Relaxed point defects in Er7PtS5 (Cmcm)

Each is one defect in a periodic cell, named by the atoms that it adds and removes. Nearby atoms may have rearranged, and its site needn't be the most stable one. Unless it was free, the lattice is the bulk crystal's, which may come from another functional.

One Pt vacancy (Er42Pt5S30), relaxed in r2SCAN:
77
Lattice="-5.6997 -6.3507 0 0 -12.7015 0 0 -25.403 23.1907" pbc="T T T"
S -3.803 -12.699 0.012
S -1.896 -6.348 0.012
Er -3.794 -17.283 0.846
Er -1.906 -10.932 0.846
Er 0 -4.585 0.862
S -1.907 -15.545 1.634
S -3.793 -9.194 1.634
S 0 -9.201 1.645
Er 0 -13.797 2.446
Er -3.81 -13.851 2.62
Er -1.889 -7.5 2.62
S -3.794 -18.417 3.265
S -1.906 -12.066 3.265
S 0 -5.681 3.29
Er -1.946 -16.608 4.119
Er -3.754 -10.257 4.119
Er 0 -10.274 4.142
Er -3.842 -19.543 5.798
Pt -3.773 -15.217 5.798
Er -1.858 -13.193 5.798
Pt -1.926 -8.866 5.798
Er 0 -6.793 5.798
Er -3.754 -22.958 7.476
Er -1.946 -16.608 7.476
Er 0 -10.274 7.453
S -3.794 -18.417 8.331
S 0 -18.382 8.305
S -1.906 -12.066 8.331
Er -3.81 -26.552 8.975
Er -1.889 -20.202 8.975
Er 0 -13.797 9.149
S 0 -21.902 9.95
S -3.793 -21.895 9.961
S -1.907 -15.545 9.961
Er -1.906 -23.634 10.749
Er -3.794 -17.283 10.749
Er 0 -17.287 10.734
S -3.803 -25.401 11.584
S 0 -25.377 11.639
S -1.896 -19.05 11.584
Er -1.901 -27.163 12.435
Er -3.799 -20.812 12.435
Er 0 -20.806 12.438
S -3.802 -28.898 13.239
S -1.898 -22.547 13.239
S 0 -16.2 13.228
Er -3.804 -24.251 14.175
Er 0 -24.245 14.191
Er -1.895 -17.9 14.175
S -3.799 -32.394 14.86
S -1.901 -26.043 14.86
S 0 -19.692 14.859
Er -3.8 -27.858 15.737
Er 0 -27.866 15.737
Er -1.9 -21.508 15.737
Pt -3.797 -35.594 17.393
Er -3.798 -31.323 17.393
Er 0 -31.315 17.393
Pt -1.903 -29.243 17.393
Er -1.902 -24.972 17.393
Pt 0 -22.903 17.393
Er -1.9 -34.209 19.049
Er -3.8 -27.858 19.049
Er 0 -27.866 19.049
S -3.799 -32.394 19.926
S 0 -32.393 19.927
S -1.901 -26.043 19.926
Er -3.804 -36.952 20.611
Er -1.895 -30.601 20.611
Er 0 -24.245 20.595
S -1.898 -35.248 21.547
S -3.802 -28.898 21.547
S 0 -28.902 21.558
Er 0 -33.507 22.348
Er -3.799 -33.514 22.351
Er -1.901 -27.163 22.351
S 0 -25.377 23.147

One S vacancy (Er42Pt6S29), relaxed in r2SCAN:
77
Lattice="-5.6997 -6.3507 0 0 -12.7015 0 0 -25.403 23.1907" pbc="T T T"
S -3.783 -12.674 0.014
S -1.917 -6.323 0.014
Er -3.806 -17.295 0.832
Er -1.894 -10.944 0.832
Er 0 -4.587 0.85
S -1.904 -15.549 1.639
S -3.796 -9.199 1.639
Er -3.822 -13.863 2.55
Er 0 -13.833 2.556
Er -1.878 -7.512 2.55
S -3.779 -18.427 3.257
S -1.921 -12.077 3.257
S 0 -5.704 3.265
Er -1.911 -16.586 4.125
Er -3.789 -10.235 4.125
Er 0 -10.216 4.081
Er -3.803 -19.483 5.785
Pt -3.802 -15.209 5.781
Pt 0 -15.204 5.804
Er -1.897 -13.132 5.785
Pt -1.897 -8.859 5.781
Er 0 -6.793 5.78
Er -3.801 -22.939 7.448
Er -1.899 -16.589 7.448
Er 0 -10.241 7.428
S -3.8 -18.411 8.321
S 0 -18.41 8.321
S -1.9 -12.06 8.321
Er -3.803 -26.551 9.017
Er -1.897 -20.2 9.017
Er 0 -13.851 9.013
S 0 -21.909 9.945
S -3.8 -21.907 9.95
S -1.9 -15.556 9.95
Er -1.898 -23.645 10.748
Er -3.802 -17.295 10.748
Er 0 -17.294 10.749
S -3.799 -25.405 11.594
S -1.9 -19.055 11.594
S 0 -12.705 11.592
Er -1.899 -27.167 12.434
Er -3.8 -20.816 12.434
Er 0 -20.817 12.434
S -3.799 -28.905 13.235
S -1.901 -22.555 13.235
S 0 -16.204 13.236
Er -3.802 -24.26 14.176
Er 0 -24.261 14.167
Er -1.898 -17.909 14.176
S -3.8 -32.401 14.861
S -1.9 -26.051 14.861
S 0 -19.699 14.865
Er -3.801 -27.87 15.741
Er 0 -27.869 15.74
Er -1.898 -21.52 15.741
Pt -3.798 -35.601 17.392
Er -3.8 -31.319 17.399
Er 0 -31.323 17.414
Pt -1.901 -29.25 17.392
Er -1.9 -24.968 17.399
Pt 0 -22.898 17.41
Er -1.896 -34.214 19.065
Er -3.803 -27.863 19.065
Er 0 -27.863 19.054
S -3.804 -32.393 19.932
S -1.896 -26.042 19.932
S 0 -32.395 19.968
Er -3.786 -36.964 20.663
Er -1.914 -30.614 20.663
Er 0 -24.247 20.653
S -1.898 -35.232 21.556
S -3.802 -28.882 21.556
S 0 -28.891 21.553
Er -3.791 -33.494 22.37
Er 0 -33.502 22.404
Er -1.909 -27.143 22.37
S 0 -25.407 23.188
